Relaxed structures: La8Ge3Se5

One point defect at a time was put into La8Ge3Se5: Ge vacancy; Se vacancy (site 2 of 3); Se vacancy (site 3 of 3). The perfect cell has 32 atoms. Its lattice was held, and the atoms relaxed.

A neutral Ge vacancy in La8Ge3Se5 (R-3m), 32-atom cell, relaxed in r2SCAN:
{"group": "C2/m", "cell": {"a": 15.17, "b": 8.759, "c": 15.167, "beta": 109.48}, "sites": [["Ge", "2a", 0, 0, 0], ["Ge", "4e", 0.25, 0.25, 0], ["Ge", "4f", 0.25, 0.25, 0.5], ["La", "4i", 0.1264, 0, 0.8795], ["La", "4i", 0.1279, 0.5, 0.3802], ["La", "4i", 0.1288, 0, 0.3795], ["La", "4i", 0.1297, 0.5, 0.8794], ["La", "8j", 0.1251, 0.2453, 0.1211], ["La", "8j", 0.1278, 0.2478, 0.6222], ["Se", "2b", 0, 0.5, 0], ["Se", "2c", 0, 0, 0.5], ["Se", "4i", 0.2485, 0.5, 0.7485], ["Se", "4i", 0.2498, 0, 0.7472], ["Se", "8j", 0.0004, 0.2521, 0.7484]]}

A neutral Ge vacancy in La8Ge3Se5 (R-3m), 32-atom cell, relaxed in PBEsol:
{"group": "C2/m", "cell": {"a": 14.957, "b": 8.635, "c": 14.897, "beta": 109.55}, "sites": [["Ge", "2d", 0, 0.5, 0.5], ["Ge", "4e", 0.25, 0.25, 0], ["Ge", "4f", 0.25, 0.25, 0.5], ["La", "4i", 0.126, 0.5, 0.3778], ["La", "4i", 0.1267, 0, 0.8789], ["La", "4i", 0.1273, 0.5, 0.8778], ["La", "4i", 0.1282, 0, 0.378], ["La", "8j", 0.1252, 0.2529, 0.6226], ["La", "8j", 0.1272, 0.252, 0.1232], ["Se", "2b", 0, 0.5, 0], ["Se", "2c", 0, 0, 0.5], ["Se", "4i", 0.2487, 0, 0.2487], ["Se", "4i", 0.2496, 0.5, 0.2467], ["Se", "8j", 0.0003, 0.2483, 0.2489]]}

A neutral Se vacancy (site 2 of 3) in La8Ge3Se5 (R-3m), 32-atom cell, relaxed in r2SCAN:
{"group": "R-3m", "cell": {"a": 8.759, "c": 42.898}, "sites": [["Ge", "9d", 0, 0.5, 0.5], ["Ge", "9e", 0, 0.5, 0], ["La", "6c", 0, 0, 0.1265], ["La", "6c", 0, 0, 0.3736], ["La", "18h", 0.0051, 0.5025, 0.3735], ["La", "18h", 0.0059, 0.5029, 0.8735], ["Se", "3b", 0, 0, 0.5], ["Se", "6c", 0, 0, 0.2507], ["Se", "18h", 0.0005, 0.5003, 0.7499]]}

A neutral Se vacancy (site 2 of 3) in La8Ge3Se5 (R-3m), 32-atom cell, relaxed in PBEsol:
{"group": "R-3m", "cell": {"a": 8.635, "c": 42.114}, "sites": [["Ge", "9d", 0, 0.5, 0.5], ["Ge", "9e", 0, 0.5, 0], ["La", "6c", 0, 0, 0.1259], ["La", "6c", 0, 0, 0.3741], ["La", "18h", 0.0037, 0.5018, 0.874], ["La", "18h", 0.0038, 0.5019, 0.374], ["Se", "3b", 0, 0, 0.5], ["Se", "6c", 0, 0, 0.2508], ["Se", "18h", 0.0004, 0.5002, 0.7499]]}

A neutral Se vacancy (site 3 of 3) in La8Ge3Se5 (R-3m), 32-atom cell, relaxed in r2SCAN:
{"group": "C2/m", "cell": {"a": 15.17, "b": 8.759, "c": 15.167, "beta": 109.48}, "sites": [["Ge", "4i", 0.2496, 0.5, 0.7473], ["Ge", "8j", 0.0002, 0.2494, 0.7491], ["La", "4i", 0.1205, 0.5, 0.3709], ["La", "4i", 0.1207, 0, 0.8705], ["La", "4i", 0.1235, 0.5, 0.871], ["La", "4i", 0.1238, 0, 0.3703], ["La", "8j", 0.1241, 0.2464, 0.1285], ["La", "8j", 0.1266, 0.2564, 0.6307], ["Se", "2a", 0, 0, 0], ["Se", "2b", 0, 0.5, 0], ["Se", "2d", 0, 0.5, 0.5], ["Se", "4e", 0.25, 0.25, 0], ["Se", "4f", 0.25, 0.25, 0.5], ["Se", "4i", 0.2499, 0.5, 0.2502]]}

A neutral Se vacancy (site 3 of 3) in La8Ge3Se5 (R-3m), 32-atom cell, relaxed in PBEsol:
{"group": "C2/m", "cell": {"a": 14.957, "b": 8.635, "c": 14.897, "beta": 109.55}, "sites": [["Ge", "4i", 0.2495, 0.5, 0.7467], ["Ge", "8j", 0.0001, 0.2492, 0.7488], ["La", "4i", 0.1223, 0.5, 0.3726], ["La", "4i", 0.1223, 0, 0.8721], ["La", "4i", 0.124, 0.5, 0.8725], ["La", "4i", 0.1244, 0, 0.3717], ["La", "8j", 0.1243, 0.2479, 0.127], ["La", "8j", 0.1266, 0.2554, 0.6294], ["Se", "2a", 0, 0, 0], ["Se", "2b", 0, 0.5, 0], ["Se", "2d", 0, 0.5, 0.5], ["Se", "4e", 0.25, 0.25, 0], ["Se", "4f", 0.25, 0.25, 0.5], ["Se", "4i", 0.2499, 0, 0.7497]]}
